Relaxed structures: P63/mmc SrCuAs(0001) on R3m Sb2TeSe2(0001)

2 cells of SrCuAs(0001) on 2 of Sb2TeSe2(0001), with [2-1-10] along [1-210]; the film is strained by −3.0% and −3.0% in the plane and +2.5% along its normal. The learned potential PET-MAD placed the film on the substrate, for up to three pairs of terminations. DFT then relaxed up to 6 Å on each side of the interface, with the rest of the substrate held and the rest of the film rigid, and the same atoms of each slab alone.

The interface (12 As, 12 Cu, 12 Sb, 12 Se, 12 Sr and 6 Te atoms), relaxed in r2SCAN+rVV10:
66
Lattice="4.1135 0 0 0 7.1247 0 0 0 69.12" pbc="T T F"
Se 0.005 2.375 7.174
Se 2.062 5.937 7.174
Sb 0.002 -0.001 8.67
Sb 2.059 3.562 8.67
Se 2.062 1.19 10.501
Se 0.006 4.752 10.501
Sb 0 2.375 12.349
Sb 2.057 5.937 12.349
Te 0 0 14.119
Te 2.057 3.562 14.119
Se 2.057 1.188 17.107
Se 0 4.75 17.107
Sb 0 2.375 18.614
Sb 2.057 5.937 18.614
Se 0 0 20.421
Se 2.057 3.562 20.421
Sb 2.057 1.188 22.268
Sb 0 4.75 22.268
Te 0 2.375 24.038
Te 2.057 5.937 24.038
Se 0 0 27.026
Se 2.057 3.562 27.026
Sb 2.057 1.188 28.533
Sb 0 4.75 28.533
Se 0 2.399 30.408
Se 2.057 5.946 30.433
Sb 2.057 3.587 32.108
Sb 0 7.049 32.156
Te 2.06 1.266 33.953
Te 0.001 4.744 33.975
Sr 0.006 0.097 36.353
Cu 0.007 4.701 38.241
As 2.063 5.925 38.32
Cu 2.063 1.213 38.419
As 0.007 2.379 38.476
Sr 2.064 3.585 40.545
Sr 0.007 7.105 40.557
As 2.064 1.19 42.741
Cu 0.007 2.377 42.741
As 0.007 4.752 42.741
Cu 2.064 5.939 42.741
Sr 0.007 0.002 44.921
Sr 2.064 3.564 44.921
Cu 2.064 1.19 47.102
As 0.007 2.377 47.102
Cu 0.007 4.752 47.102
As 2.064 5.939 47.102
Sr 0.007 0.002 49.282
Sr 2.064 3.564 49.282
As 2.064 1.19 51.462
Cu 0.007 2.377 51.462
As 0.007 4.752 51.462
Cu 2.064 5.939 51.462
Sr 0.007 0.002 53.642
Sr 2.064 3.564 53.642
Cu 2.064 1.19 55.822
As 0.007 2.377 55.822
Cu 0.007 4.752 55.822
As 2.064 5.939 55.822
Sr 2.061 3.575 57.975
Sr 0.006 7.114 57.993
As 2.063 1.181 60.087
Cu 0.007 2.334 60.096
As 0.005 4.782 60.239
Cu 2.063 5.99 60.23
Sr 2.057 3.478 62.007

The strained slab of P63/mmc SrCuAs(0001) alone (12 As, 12 Cu and 12 Sr atoms), relaxed in r2SCAN+rVV10:
36
Lattice="4.1135 0 0 0 7.1247 0 0 0 40.32" pbc="T T F"
Sr 0.013 0.114 7.424
As 2.07 5.896 9.149
Cu 0.014 4.695 9.164
Cu 2.07 1.224 9.323
As 0.013 2.381 9.393
Sr 2.07 3.575 11.438
Sr 0.013 7.099 11.454
As 2.07 1.184 13.621
Cu 0.013 2.372 13.621
As 0.013 4.747 13.621
Cu 2.07 5.934 13.621
Sr 2.07 3.559 15.802
Sr 0.013 7.122 15.802
Cu 2.07 1.184 17.982
As 0.013 2.372 17.982
Cu 0.013 4.747 17.982
As 2.07 5.934 17.982
Sr 2.07 3.559 20.162
Sr 0.013 7.122 20.162
As 2.07 1.184 22.342
Cu 0.013 2.372 22.342
As 0.013 4.747 22.342
Cu 2.07 5.934 22.342
Sr 2.07 3.559 24.522
Sr 0.013 7.122 24.522
Cu 2.07 1.184 26.703
As 0.013 2.372 26.703
Cu 0.013 4.747 26.703
As 2.07 5.934 26.703
Sr 2.068 3.57 28.855
Sr 0.012 7.109 28.874
As 2.069 1.176 30.968
Cu 0.013 2.329 30.976
As 0.012 4.777 31.119
Cu 2.07 5.985 31.11
Sr 2.063 3.473 32.887
